Relaxed point defects in PtS (P42/mmc)

Each is one defect in a periodic cell, named by the atoms that it adds and removes. Nearby atoms may have rearranged, and its site needn't be the most stable one. Unless it was free, the lattice is the bulk crystal's, which may come from another functional.

One S vacancy (Pt32S31), relaxed in r2SCAN:
63
Lattice="6.9907 6.9907 -6.1116 6.9907 -6.9907 -6.1116 -6.9907 -6.9907 -6.1116" pbc="T T T"
Pt 5.339 -6.991 -15.34
S 3.58 -6.991 -13.796
S 3.506 -3.484 -13.751
S 6.991 -3.49 -13.753
S 10.475 -3.484 -13.751
Pt 0 -12.33 -12.163
Pt 0 -8.777 -12.221
Pt 3.542 -8.736 -12.244
Pt 6.991 -5.251 -12.242
Pt 0 -5.205 -12.221
Pt 3.542 -5.246 -12.244
Pt 6.991 -1.75 -12.211
Pt 0 -1.652 -12.163
Pt 3.502 -1.748 -12.222
Pt 10.479 -1.748 -12.222
S 0 -10.533 -10.687
S 0 -6.991 -10.718
S 3.518 -6.991 -10.705
S 3.504 -3.504 -10.695
S 6.991 -3.518 -10.685
S 0 -3.449 -10.687
S 3.449 0 -10.704
S 6.991 0 -10.672
S 10.533 0 -10.704
Pt -1.748 -10.479 -9.169
Pt 1.748 -10.479 -9.169
Pt -1.75 -6.991 -9.179
Pt 1.75 -6.991 -9.179
Pt -1.748 -3.502 -9.169
Pt 1.748 -3.502 -9.169
Pt 1.652 0 -9.228
Pt 5.205 0 -9.169
Pt 8.777 0 -9.169
Pt 5.251 -6.991 -9.149
Pt 5.246 -3.542 -9.147
Pt 8.736 -3.542 -9.147
S 0 0 -7.689
S 3.411 0 -7.684
S -3.49 -6.991 -7.638
S 0 -6.991 -7.64
S 3.49 -6.991 -7.638
S 6.991 -3.58 -7.595
S -3.484 -3.506 -7.64
S 0 -3.5 -7.641
S 3.484 -3.506 -7.64
S 6.991 0 -7.64
S 6.991 3.58 -7.595
Pt -3.489 -5.243 -6.11
Pt 0 -5.24 -6.1
Pt 3.489 -5.243 -6.11
Pt 0 -1.74 -6.13
Pt 3.449 -1.745 -6.133
Pt 3.449 1.745 -6.133
S -3.487 -3.487 -4.584
S 0 -3.473 -4.574
S 3.487 -3.487 -4.584
S 0 0 -4.584
S 3.473 0 -4.594
S 3.487 3.487 -4.584
Pt -1.745 -3.449 -3.035
Pt 1.745 -3.449 -3.035
Pt 1.74 0 -3.037
S 0 0 -1.478
